Relaxed structures: Pnma Ni3B(011) on C2/m AlNbO4(110)

2 cells of Ni3B(011) on 2 of AlNbO4(110), with [01-1] along [1-12]; the film is strained by +0.5% and −3.2% in the plane and +1.6% along its normal. The learned potential PET-MAD placed the film on the substrate, for up to three pairs of terminations. DFT then relaxed up to 6 Å on each side of the interface, with the rest of the substrate held and the rest of the film rigid, and the same atoms of each slab alone.

The interface (24 Al, 32 B, 24 Nb, 96 Ni and 96 O atoms), relaxed in r2SCAN+rVV10:
272
Lattice="-4.4462 6.1866 0 -8.2298 -6.1866 0 0 0 50.4" pbc="T T F"
O -10.573 -0.026 7.645
O -4.235 -0.026 7.645
O -8.838 2.087 8
O -2.5 2.087 8
O -8.675 -1.704 8.117
O -2.337 -1.704 8.117
Al -8.878 0.165 8.289
Al -2.54 0.165 8.289
O -7.07 0.463 8.403
O -0.732 0.463 8.403
Nb -8.951 -3.448 8.568
Nb -7.06 2.739 8.568
O -7.184 -4.009 9.016
O -5.292 2.178 9.016
Nb -11.686 -0.088 9.099
Nb -5.348 -0.088 9.099
O -5.53 -1.879 9.354
O -3.638 4.307 9.354
Al -5.476 -3.663 9.589
Al -3.585 2.523 9.589
O -9.678 0.585 9.886
O -3.34 0.585 9.886
O -9.759 -3.369 10.215
O -7.867 2.817 10.215
O -11.825 0.338 11.148
O -5.487 0.338 11.148
O -5.599 -3.661 11.493
O -3.707 2.526 11.493
Al -9.973 0.57 11.744
Al -3.635 0.57 11.744
O -9.787 -1.235 11.999
O -3.448 -1.235 11.999
Nb -9.929 -3.009 12.134
Nb -8.037 3.178 12.134
O -8.211 0.881 12.276
O -1.873 0.881 12.276
O -8.25 -3.587 12.656
O -6.358 2.6 12.656
Nb -8.409 -5.885 12.825
Nb -6.518 0.302 12.825
O -6.652 -1.481 12.953
O -4.761 4.705 12.953
Al -6.505 -3.295 13.172
Al -4.613 2.892 13.172
O -10.84 0.944 13.392
O -4.502 0.944 13.392
O -4.657 -3.073 13.727
O -2.765 3.113 13.727
O -8.463 -5.494 14.746
O -6.572 0.693 14.746
O -6.726 -3.325 15.08
O -4.834 2.862 15.08
Al -11.061 0.914 15.3
Al -4.723 0.914 15.3
O -10.914 -0.9 15.519
O -4.576 -0.9 15.519
Nb -4.711 -2.683 15.647
Nb -2.819 3.504 15.647
O -9.316 1.206 15.816
O -2.978 1.206 15.816
O -9.362 -3.247 16.226
O -7.47 2.94 16.226
Nb -7.63 0.642 16.395
Nb -1.292 0.642 16.395
O -7.765 -1.141 16.523
O -5.873 5.046 16.523
Al -7.617 -2.955 16.742
Al -5.725 3.232 16.742
O -7.506 -4.903 16.962
O -5.614 1.284 16.962
O -5.769 -2.733 17.297
O -3.877 3.453 17.297
O -7.684 1.033 18.316
O -1.346 1.033 18.316
O -7.838 -2.984 18.651
O -5.947 3.202 18.651
Al -7.727 -4.932 18.871
Al -5.835 1.254 18.871
O -12.026 -0.559 19.089
O -5.688 -0.559 19.089
Nb -5.823 -2.343 19.217
Nb -3.931 3.844 19.217
O -10.429 1.546 19.387
O -4.091 1.546 19.387
O -10.474 -2.907 19.796
O -4.136 -2.907 19.796
Nb -8.742 0.982 19.966
Nb -2.404 0.982 19.966
O -8.877 -0.801 20.093
O -2.539 -0.801 20.093
Al -8.729 -2.615 20.312
Al -6.838 3.572 20.312
O -8.618 -4.563 20.532
O -6.727 1.624 20.532
O -6.881 -2.393 20.867
O -4.989 3.794 20.867
O -8.796 1.373 21.886
O -2.458 1.373 21.886
O -8.951 -2.644 22.221
O -7.059 3.542 22.221
Al -8.84 -4.592 22.441
Al -6.948 1.595 22.441
O -6.8 -0.219 22.66
O -0.462 -0.219 22.66
Nb -6.935 -2.003 22.787
Nb -5.043 4.184 22.787
O -5.201 1.891 22.949
O -7.102 -4.295 22.966
O -5.241 -2.565 23.339
O -3.355 3.62 23.37
Nb -3.522 1.33 23.539
O -3.643 -0.453 23.647
Nb -9.863 1.331 23.555
O -9.988 -0.457 23.674
Al -3.491 -2.269 23.846
Al -9.833 -2.265 23.866
O -7.813 1.957 24.091
O -1.512 1.965 24.106
O -7.986 -2.058 24.452
O -6.068 4.143 24.457
O -9.898 1.737 25.451
O -3.626 1.7 25.479
O -3.739 -2.288 25.702
O -10.068 -2.322 25.779
Al -8.033 1.914 25.957
Al -1.724 1.939 25.987
O -7.875 0.116 26.231
O -1.6 0.159 26.231
Nb -8.037 -1.67 26.383
Nb -6.184 4.561 26.392
O -8.218 -3.952 26.573
O -6.297 2.291 26.558
O -6.347 -2.251 26.976
O -11.043 -0.138 27.081
Nb -6.522 -4.534 27.192
Nb -4.621 1.712 27.186
Al -4.593 -1.967 27.28
O -4.53 4.084 27.288
Al -10.883 -1.909 27.385
O -4.813 -0.127 27.385
O -8.953 2.321 27.607
O -2.755 2.407 27.659
O -2.893 -1.683 27.882
O -9.09 -1.726 28.044
Ni -4.501 4.711 29.319
Ni -8.687 -3.146 29.399
Ni -4.616 0.003 29.354
Ni -8.722 1.741 29.393
Ni -3.8 2.354 29.511
Ni -8.115 -0.728 29.577
Ni -6.695 -4.433 29.672
Ni -2.526 -1.333 29.656
B -11.418 -0.156 29.956
B -6.242 -0.883 30.103
Ni -6.492 1.146 30.231
B -1.996 2.143 30.222
B -7.351 3.004 30.166
Ni -4.733 -2.302 30.326
Ni -10.552 -1.993 30.345
Ni -0.566 0.732 30.279
Ni -5.58 3.274 30.946
Ni -6.982 -2.471 31.008
Ni -9.782 0.221 31.018
Ni -2.869 0.591 31.016
B -4.694 1.433 31.119
B -1.364 -0.869 31.228
B -5.494 -3.939 31.252
B -8.808 -1.668 31.258
Ni -5.131 -0.44 31.702
Ni -8.043 2.094 31.744
Ni -3.902 5.22 31.693
Ni -9.198 -3.567 31.769
Ni -3.017 -1.69 32.037
Ni -7.557 -0.289 32.007
Ni -3.429 2.768 32.039
Ni -7.135 -4.746 32.117
Ni -5.421 -2.74 32.919
Ni -9.925 -1.359 32.921
Ni -1.303 0.343 32.908
Ni -5.793 1.723 32.881
Ni -7.79 -2.46 33.31
Ni -3.69 0.603 33.31
Ni -9.472 1.021 33.306
Ni -5.348 4.111 33.273
B -4.191 -1.32 33.621
B -7.497 0.956 33.626
B -3.395 4.048 33.628
B -8.325 -4.389 33.658
Ni -6.005 -0.549 33.96
Ni -11.795 -0.151 33.97
Ni -1.899 2.543 33.983
Ni -7.67 2.947 33.973
Ni -6.627 -4.097 34.67
Ni -2.512 -1.004 34.67
Ni -8.298 -0.588 34.669
Ni -4.183 2.505 34.669
B -6.791 -2.105 34.999
B -10.111 0.169 35.009
B -2.676 0.989 34.999
B -5.997 3.262 35.009
Ni -4.848 -2.179 35.365
Ni -10.61 -1.741 35.363
Ni -0.734 0.915 35.365
Ni -6.495 1.352 35.363
Ni -8.487 -2.866 35.715
Ni -4.372 0.227 35.715
Ni -8.901 1.597 35.724
Ni -4.786 4.691 35.724
Ni -6.755 -0.851 36.585
Ni -11.282 0.518 36.593
Ni -2.64 2.242 36.585
Ni -7.167 3.611 36.593
Ni -6.359 -3.262 36.944
Ni -9.159 -0.605 36.948
Ni -2.244 -0.169 36.944
Ni -5.044 2.488 36.948
B -9.66 -2.516 37.299
B -5.545 0.577 37.299
B -8.863 2.85 37.312
B -4.748 5.943 37.312
Ni -8.696 -4.438 37.639
Ni -4.581 -1.345 37.639
Ni -7.359 1.333 37.641
Ni -3.244 4.426 37.641
Ni -7.986 -2.214 38.329
Ni -3.871 0.879 38.329
Ni -9.646 1.299 38.327
Ni -5.531 4.393 38.327
B -7.008 -4.129 38.668
B -2.893 -1.036 38.668
B -8.14 -0.225 38.662
B -4.026 2.868 38.662
Ni -6.191 -0.285 39.032
Ni -11.967 0.141 39.025
Ni -2.076 2.808 39.032
Ni -7.852 3.234 39.025
Ni -5.809 -2.685 39.385
Ni -9.855 -0.96 39.372
Ni -1.695 0.408 39.385
Ni -5.74 2.133 39.372
Ni -8.181 -3.812 40.227
Ni -4.066 -0.718 40.227
Ni -8.078 1.031 40.222
Ni -3.963 4.125 40.222
Ni -7.709 -1.398 40.562
Ni -10.483 1.276 40.571
Ni -3.594 1.696 40.562
Ni -6.368 4.37 40.571
B -10.988 -0.619 41.039
B -6.873 2.474 41.039
B -5.772 -1.451 41.055
B -1.657 1.642 41.055
Ni -4.328 -2.992 41.276
Ni -9.973 -2.471 41.265
Ni -0.213 0.101 41.276
Ni -5.858 0.622 41.265
Ni -6.571 -3.068 42.076
Ni -9.252 -0.316 42.084
Ni -2.456 0.025 42.076
Ni -5.137 2.777 42.084
B -9.54 1.697 42.318
B -5.425 4.79 42.318
B -8.368 -2.163 42.353
B -4.253 0.93 42.353
Ni -8.749 -4.073 42.631
Ni -4.634 -0.979 42.631
Ni -7.626 1.52 42.635
Ni -3.512 4.613 42.635
Ni -7.003 -0.825 42.765
Ni -11.211 0.794 42.792
Ni -2.888 2.269 42.765
Ni -7.096 3.887 42.792

The strained slab of Pnma Ni3B(011) alone (32 B and 96 Ni atoms), relaxed in r2SCAN+rVV10:
128
Lattice="-4.4462 6.1866 0 -8.2298 -6.1866 0 0 0 26.88" pbc="T T F"
Ni -8.566 -3.123 6.784
Ni -4.452 -0.03 6.785
Ni -8.664 1.579 6.806
Ni -4.548 4.672 6.806
Ni -8.046 -0.748 6.949
Ni -3.93 2.346 6.949
Ni -6.595 -4.436 6.956
Ni -2.481 -1.343 6.956
B -11.418 -0.162 7.237
B -7.304 2.931 7.237
B -6.132 -0.931 7.273
B -2.017 2.163 7.272
Ni -4.656 -2.354 7.51
Ni -10.532 -2.011 7.504
Ni -0.54 0.74 7.51
Ni -6.418 1.082 7.505
Ni -6.897 -2.438 8.31
Ni -9.803 0.144 8.318
Ni -2.781 0.656 8.309
Ni -5.688 3.237 8.318
B -5.446 -3.977 8.522
B -8.789 -1.713 8.533
B -1.331 -0.884 8.52
B -4.673 1.38 8.533
Ni -9.288 -3.607 9.018
Ni -5.174 -0.514 9.018
Ni -7.958 2.149 9.026
Ni -3.843 5.242 9.026
Ni -7.155 -4.727 9.357
Ni -3.04 -1.633 9.356
Ni -7.572 -0.276 9.363
Ni -3.457 2.817 9.363
Ni -5.401 -2.754 10.2
Ni -9.914 -1.386 10.213
Ni -1.286 0.339 10.199
Ni -5.799 1.707 10.213
Ni -7.801 -2.487 10.569
Ni -3.685 0.607 10.568
Ni -9.465 1.032 10.561
Ni -5.35 4.125 10.561
B -8.317 -4.401 10.932
B -4.202 -1.308 10.932
B -7.515 0.974 10.94
B -3.4 4.067 10.94
Ni -6.013 -0.555 11.266
Ni -11.78 -0.13 11.263
Ni -1.898 2.538 11.265
Ni -7.665 2.964 11.262
Ni -6.626 -4.093 11.956
Ni -2.511 -1 11.956
Ni -8.297 -0.585 11.955
Ni -4.182 2.509 11.955
B -6.791 -2.101 12.286
B -10.111 0.173 12.296
B -2.676 0.992 12.286
B -5.996 3.266 12.296
Ni -10.609 -1.738 12.649
Ni -6.494 1.356 12.649
Ni -4.848 -2.175 12.652
Ni -0.733 0.918 12.652
Ni -8.486 -2.862 13.002
Ni -4.371 0.231 13.002
Ni -8.9 1.601 13.011
Ni -4.785 4.694 13.011
Ni -6.754 -0.848 13.872
Ni -11.281 0.522 13.88
Ni -2.639 2.246 13.872
Ni -7.166 3.615 13.88
Ni -6.359 -3.258 14.231
Ni -9.158 -0.601 14.235
Ni -2.244 -0.165 14.231
Ni -5.043 2.492 14.235
B -9.659 -2.513 14.585
B -5.544 0.581 14.585
B -8.862 2.854 14.599
B -4.747 5.947 14.599
Ni -8.696 -4.434 14.926
Ni -4.581 -1.341 14.926
Ni -7.358 1.337 14.928
Ni -3.243 4.43 14.928
Ni -7.985 -2.21 15.616
Ni -3.87 0.883 15.616
Ni -9.645 1.303 15.613
Ni -5.53 4.396 15.613
B -8.14 -0.222 15.949
B -4.025 2.872 15.949
B -7.007 -4.126 15.954
B -2.892 -1.032 15.954
Ni -6.19 -0.281 16.319
Ni -11.966 0.145 16.312
Ni -2.075 2.812 16.319
Ni -7.851 3.238 16.312
Ni -5.809 -2.682 16.671
Ni -9.854 -0.956 16.659
Ni -1.694 0.412 16.671
Ni -5.739 2.137 16.659
Ni -8.18 -3.808 17.514
Ni -4.065 -0.715 17.514
Ni -8.077 1.035 17.509
Ni -3.962 4.128 17.509
Ni -7.708 -1.394 17.849
Ni -3.593 1.699 17.849
Ni -10.482 1.28 17.858
Ni -6.367 4.373 17.858
B -5.772 -1.448 18.342
B -10.987 -0.615 18.325
B -1.657 1.646 18.342
B -6.872 2.478 18.325
Ni -4.327 -2.988 18.563
Ni -9.972 -2.468 18.552
Ni -0.212 0.105 18.563
Ni -5.857 0.626 18.552
Ni -6.57 -3.064 19.363
Ni -9.251 -0.313 19.371
Ni -2.455 0.029 19.363
Ni -5.136 2.781 19.371
B -8.367 -2.16 19.639
B -4.253 0.934 19.639
B -9.539 1.7 19.605
B -5.424 4.794 19.605
Ni -8.748 -4.069 19.917
Ni -4.633 -0.976 19.917
Ni -7.626 1.523 19.922
Ni -3.511 4.617 19.922
Ni -7.002 -0.821 20.052
Ni -11.211 0.798 20.078
Ni -2.887 2.272 20.052
Ni -7.096 3.891 20.078

The interface (24 Al, 32 B, 24 Nb, 96 Ni and 96 O atoms), relaxed in r2SCAN+rVV10:
272
Lattice="-4.4462 6.1866 0 -8.2298 -6.1866 0 0 0 50.4" pbc="T T F"
O -10.573 -0.026 7.473
O -4.235 -0.026 7.473
O -8.838 2.087 7.827
O -2.5 2.087 7.827
O -8.675 -1.704 7.944
O -2.337 -1.704 7.944
Al -8.878 0.165 8.117
Al -2.54 0.165 8.117
O -7.07 0.463 8.231
O -0.732 0.463 8.231
Nb -8.951 -3.448 8.395
Nb -7.06 2.739 8.395
O -7.184 -4.009 8.843
O -5.292 2.178 8.843
Nb -11.686 -0.088 8.926
Nb -5.348 -0.088 8.926
O -5.53 -1.879 9.181
O -3.638 4.307 9.181
Al -5.476 -3.663 9.416
Al -3.585 2.523 9.416
O -9.678 0.585 9.714
O -3.34 0.585 9.714
O -9.759 -3.369 10.042
O -7.867 2.817 10.042
O -11.825 0.338 10.975
O -5.487 0.338 10.975
O -5.599 -3.661 11.32
O -3.707 2.526 11.32
Al -9.973 0.57 11.571
Al -3.635 0.57 11.571
O -9.787 -1.235 11.826
O -3.448 -1.235 11.826
Nb -9.929 -3.009 11.962
Nb -8.037 3.178 11.962
O -8.211 0.881 12.104
O -1.873 0.881 12.104
O -8.25 -3.587 12.483
O -6.358 2.6 12.483
Nb -8.409 -5.885 12.652
Nb -6.518 0.302 12.652
O -6.652 -1.481 12.78
O -4.761 4.705 12.78
Al -6.505 -3.295 12.999
Al -4.613 2.892 12.999
O -10.84 0.944 13.219
O -4.502 0.944 13.219
O -4.657 -3.073 13.554
O -2.765 3.113 13.554
O -8.463 -5.494 14.573
O -6.572 0.693 14.573
O -6.726 -3.325 14.908
O -4.834 2.862 14.908
Al -11.061 0.914 15.128
Al -4.723 0.914 15.128
O -10.914 -0.9 15.347
O -4.576 -0.9 15.347
Nb -4.711 -2.683 15.474
Nb -2.819 3.504 15.474
O -9.316 1.206 15.644
O -2.978 1.206 15.644
O -9.362 -3.247 16.053
O -7.47 2.94 16.053
Nb -7.63 0.642 16.223
Nb -1.292 0.642 16.223
O -7.765 -1.141 16.351
O -5.873 5.046 16.351
Al -7.617 -2.955 16.569
Al -5.725 3.232 16.569
O -7.506 -4.903 16.79
O -5.614 1.284 16.79
O -5.769 -2.733 17.124
O -3.877 3.453 17.124
O -7.684 1.033 18.143
O -1.346 1.033 18.143
O -7.838 -2.984 18.478
O -5.947 3.202 18.478
Al -7.727 -4.932 18.698
Al -5.835 1.254 18.698
O -12.026 -0.559 18.917
O -5.688 -0.559 18.917
Nb -5.823 -2.343 19.045
Nb -3.931 3.844 19.045
O -10.429 1.546 19.214
O -4.091 1.546 19.214
O -10.474 -2.907 19.624
O -4.136 -2.907 19.624
Nb -8.742 0.982 19.793
Nb -2.404 0.982 19.793
O -8.877 -0.801 19.921
O -2.539 -0.801 19.921
Al -8.729 -2.615 20.139
Al -6.838 3.572 20.139
O -8.618 -4.563 20.36
O -6.727 1.624 20.36
O -6.881 -2.393 20.694
O -4.989 3.794 20.694
O -8.796 1.373 21.713
O -2.458 1.373 21.713
O -8.951 -2.644 22.048
O -7.059 3.542 22.048
Al -8.84 -4.592 22.268
Al -6.948 1.595 22.268
O -6.8 -0.219 22.487
O -0.462 -0.219 22.487
Nb -6.935 -2.003 22.615
Nb -5.043 4.184 22.615
O -7.114 -4.275 22.808
O -5.209 1.893 22.8
O -5.249 -2.56 23.21
O -3.363 3.612 23.201
O -10.016 -0.458 23.427
Nb -9.879 1.332 23.401
Nb -3.534 1.333 23.415
O -3.631 -0.459 23.49
Al -3.49 -2.267 23.672
Al -9.853 -2.247 23.653
O -7.82 1.972 23.938
O -1.512 1.976 23.938
O -8.012 -2.015 24.236
O -6.051 4.141 24.306
O -9.934 1.629 25.296
O -3.61 1.682 25.345
O -3.7 -2.281 25.564
O -10.033 -2.219 25.573
Al -8.042 1.898 25.796
Al -1.718 1.906 25.786
Nb -8.041 -1.664 26.118
O -7.837 0.112 26.055
O -1.597 0.1 26.112
Nb -6.178 4.502 26.223
O -8.204 -3.926 26.302
O -6.316 2.293 26.482
O -6.343 -2.28 26.623
O -4.416 4.013 26.858
Al -4.639 -1.952 27.058
O -4.939 -0.128 27.134
Nb -6.559 -4.424 27.152
Al -10.852 -1.918 27.156
O -11.043 -0.1 27.201
Nb -4.602 1.722 27.197
O -9.02 2.344 27.409
O -2.517 2.396 27.417
O -2.929 -1.71 27.905
O -9.088 -1.581 27.893
Ni -1.579 1.687 28.92
Ni -4.5 4.313 28.862
Ni -5.483 -0.8 29.005
B -8.973 -0.667 29.033
Ni -8.674 1.374 28.988
B -3.522 -1.329 29.155
Ni -7.882 -2.576 29.285
Ni -10.869 0.175 29.286
B -7.912 -4.542 29.382
Ni -6.678 3.053 29.389
B -4.767 2.488 29.486
Ni -3.827 0.707 29.67
Ni -4.467 -2.745 30.284
Ni -7.465 -0.296 30.256
Ni -0.41 0.072 30.269
Ni -3.048 2.889 30.33
B -6.334 -2.029 30.443
B -11.6 -1.327 30.529
B -7.557 1.735 30.603
B -2.164 0.919 30.703
Ni -6.691 -4.001 30.779
Ni -9.635 -1.421 30.8
Ni -2.679 -1.038 30.887
Ni -5.625 1.591 30.961
Ni -9.089 -3.839 31.226
Ni -5.038 3.974 31.222
Ni -9.228 0.98 31.317
Ni -5.151 -0.709 31.392
Ni -7.474 -1.843 32.125
Ni -11.542 -0.082 32.139
Ni -3.391 1.326 32.217
Ni -7.454 2.978 32.187
Ni -5.393 -2.946 32.547
Ni -1.302 0.147 32.529
Ni -7.083 0.562 32.533
Ni -2.861 3.745 32.536
B -9.156 -2.6 32.846
B -6.199 4.404 32.84
B -5.112 0.545 32.931
B -10.327 1.326 32.896
Ni -7.671 -4.092 33.183
Ni -3.562 -0.998 33.215
Ni -9.348 -0.608 33.185
Ni -5.246 2.529 33.217
Ni -5.867 -1.04 33.91
Ni -8.655 1.632 33.926
Ni -1.729 2.071 33.913
Ni -4.527 4.747 33.901
B -8.469 -5.641 34.237
B -4.354 -2.548 34.237
B -7.674 -0.274 34.247
B -3.559 2.819 34.247
Ni -8.172 -2.185 34.601
Ni -10.972 0.471 34.603
Ni -4.057 0.909 34.601
Ni -6.857 3.565 34.603
Ni -6.05 -3.309 34.954
Ni -10.579 -1.939 34.962
Ni -1.935 -0.216 34.954
Ni -6.464 1.154 34.962
Ni -8.432 -4.388 35.824
Ni -4.317 -1.295 35.824
Ni -8.845 0.075 35.832
Ni -4.73 3.168 35.832
Ni -6.721 -1.048 36.186
Ni -2.606 2.045 36.186
Ni -8.368 2.482 36.182
Ni -4.253 5.575 36.182
B -7.222 -2.96 36.537
B -3.107 0.134 36.537
B -10.54 -0.687 36.551
B -6.425 2.407 36.551
Ni -9.036 -2.204 36.88
Ni -4.921 0.89 36.88
Ni -10.705 1.305 36.877
Ni -6.59 4.399 36.877
Ni -5.544 -2.656 37.576
Ni -1.429 0.437 37.576
Ni -7.214 0.853 37.575
Ni -3.099 3.946 37.575
B -9.818 -3.762 37.901
B -5.703 -0.668 37.901
B -9.018 1.614 37.908
B -4.903 4.708 37.908
Ni -7.871 -3.825 38.27
Ni -3.756 -0.732 38.27
Ni -9.525 -0.299 38.263
Ni -5.41 2.795 38.263
Ni -7.41 -1.411 38.61
Ni -11.93 -0.044 38.625
Ni -3.295 1.683 38.61
Ni -7.815 3.049 38.625
Ni -5.739 -4.239 39.471
Ni -9.77 -2.504 39.464
Ni -1.624 -1.146 39.471
Ni -5.655 0.589 39.464
Ni -5.269 -1.828 39.824
Ni -8.054 0.827 39.839
Ni -1.154 1.266 39.824
Ni -3.939 3.92 39.839
B -8.551 -1.071 40.248
B -4.436 2.022 40.248
B -7.446 -4.986 40.265
B -3.331 -1.893 40.265
Ni -7.559 -2.937 40.498
Ni -10.425 -0.326 40.504
Ni -3.444 0.156 40.498
Ni -6.311 2.768 40.504
Ni -6.832 -0.741 41.331
Ni -2.717 2.352 41.331
Ni -8.596 2.695 41.299
Ni -4.481 5.789 41.299
B -5.897 -2.6 41.605
B -11.237 -1.862 41.594
B -1.782 0.493 41.605
B -7.122 1.232 41.594
Ni -6.325 -4.539 41.899
Ni -9.289 -1.999 41.899
Ni -2.21 -1.446 41.899
Ni -5.174 1.094 41.899
Ni -8.675 -4.34 42.11
Ni -4.56 -1.247 42.11
Ni -8.794 0.35 42.142
Ni -4.679 3.443 42.142
Ni -7.244 -2.537 42.948
Ni -10.933 -0.506 42.924
Ni -3.129 0.556 42.948
Ni -6.818 2.587 42.924

The strained slab of Pnma Ni3B(011) alone (32 B and 96 Ni atoms), relaxed in r2SCAN+rVV10:
128
Lattice="-4.4462 6.1866 0 -8.2298 -6.1866 0 0 0 28" pbc="T T F"
Ni -5.635 -1.222 6.983
Ni -8.533 1.36 6.995
Ni -1.52 1.867 6.982
Ni -4.418 4.455 6.996
B -8.938 -0.465 7.438
B -4.823 2.631 7.442
B -7.913 -4.446 7.467
B -3.799 -1.352 7.469
Ni -7.989 -2.428 7.556
Ni -10.802 0.23 7.579
Ni -3.873 0.666 7.558
Ni -6.688 3.323 7.579
Ni -4.528 -2.938 8.318
Ni -7.25 -0.22 8.327
Ni -0.411 0.157 8.321
Ni -3.131 2.876 8.325
B -6.34 -2.096 8.628
B -11.599 -1.291 8.626
B -2.224 0.998 8.629
B -7.486 1.802 8.625
Ni -6.743 -4.025 8.925
Ni -9.656 -1.463 8.925
Ni -2.627 -0.931 8.924
Ni -5.543 1.628 8.925
Ni -9.158 -3.81 9.345
Ni -5.043 -0.717 9.345
Ni -9.163 0.95 9.339
Ni -5.047 4.042 9.338
Ni -7.472 -1.776 10.238
Ni -11.543 -0.069 10.229
Ni -3.358 1.319 10.237
Ni -7.428 3.024 10.228
Ni -5.378 -2.917 10.589
Ni -1.264 0.177 10.589
Ni -7.003 0.632 10.584
Ni -2.887 3.725 10.583
B -9.169 -2.56 10.938
B -5.054 0.533 10.937
B -10.303 1.347 10.926
B -6.188 4.44 10.925
Ni -7.662 -4.066 11.256
Ni -3.547 -0.973 11.255
Ni -9.344 -0.571 11.252
Ni -5.229 2.522 11.252
Ni -5.841 -1.006 11.968
Ni -8.635 1.661 11.971
Ni -1.726 2.087 11.968
Ni -4.52 4.754 11.97
B -8.455 -5.619 12.291
B -4.34 -2.526 12.291
B -7.66 -0.252 12.3
B -3.545 2.841 12.3
Ni -8.158 -2.163 12.654
Ni -10.958 0.493 12.657
Ni -4.043 0.931 12.654
Ni -6.843 3.586 12.657
Ni -6.036 -3.288 13.007
Ni -10.565 -1.917 13.015
Ni -1.921 -0.194 13.007
Ni -6.45 1.176 13.015
Ni -8.418 -4.366 13.877
Ni -4.303 -1.273 13.877
Ni -8.831 0.097 13.885
Ni -4.716 3.19 13.885
Ni -6.707 -1.026 14.24
Ni -2.592 2.067 14.24
Ni -8.354 2.503 14.236
Ni -4.239 5.597 14.236
B -7.208 -2.938 14.59
B -10.526 -0.665 14.604
B -3.094 0.156 14.59
B -6.411 2.429 14.604
Ni -9.023 -2.182 14.933
Ni -4.908 0.912 14.933
Ni -10.691 1.327 14.93
Ni -6.576 4.42 14.93
Ni -5.53 -2.634 15.63
Ni -1.415 0.459 15.63
Ni -7.201 0.874 15.628
Ni -3.086 3.968 15.628
B -9.804 -3.74 15.954
B -5.689 -0.646 15.954
B -9.004 1.636 15.961
B -4.889 4.729 15.961
Ni -7.857 -3.803 16.323
Ni -3.742 -0.71 16.323
Ni -9.511 -0.277 16.316
Ni -5.396 2.816 16.316
Ni -7.396 -1.389 16.663
Ni -11.916 -0.022 16.678
Ni -3.281 1.705 16.663
Ni -7.801 3.071 16.678
Ni -5.725 -4.217 17.524
Ni -9.756 -2.482 17.517
Ni -1.61 -1.124 17.524
Ni -5.641 0.611 17.517
Ni -5.255 -1.806 17.878
Ni -8.04 0.849 17.892
Ni -1.14 1.288 17.878
Ni -3.925 3.942 17.892
B -7.432 -4.964 18.319
B -3.317 -1.871 18.319
B -8.537 -1.05 18.301
B -4.423 2.044 18.301
Ni -7.545 -2.916 18.551
Ni -10.412 -0.304 18.557
Ni -3.43 0.178 18.551
Ni -6.297 2.79 18.557
Ni -6.818 -0.719 19.384
Ni -2.703 2.374 19.384
Ni -8.582 2.717 19.352
Ni -4.467 5.811 19.352
B -11.223 -1.84 19.648
B -7.108 1.254 19.648
B -5.883 -2.578 19.659
B -1.768 0.515 19.659
Ni -6.311 -4.517 19.952
Ni -9.275 -1.977 19.952
Ni -2.197 -1.424 19.952
Ni -5.16 1.116 19.952
Ni -8.661 -4.319 20.163
Ni -4.546 -1.225 20.163
Ni -8.78 0.372 20.195
Ni -4.665 3.465 20.195
Ni -7.23 -2.515 21.001
Ni -10.919 -0.484 20.977
Ni -3.115 0.578 21.001
Ni -6.804 2.609 20.977
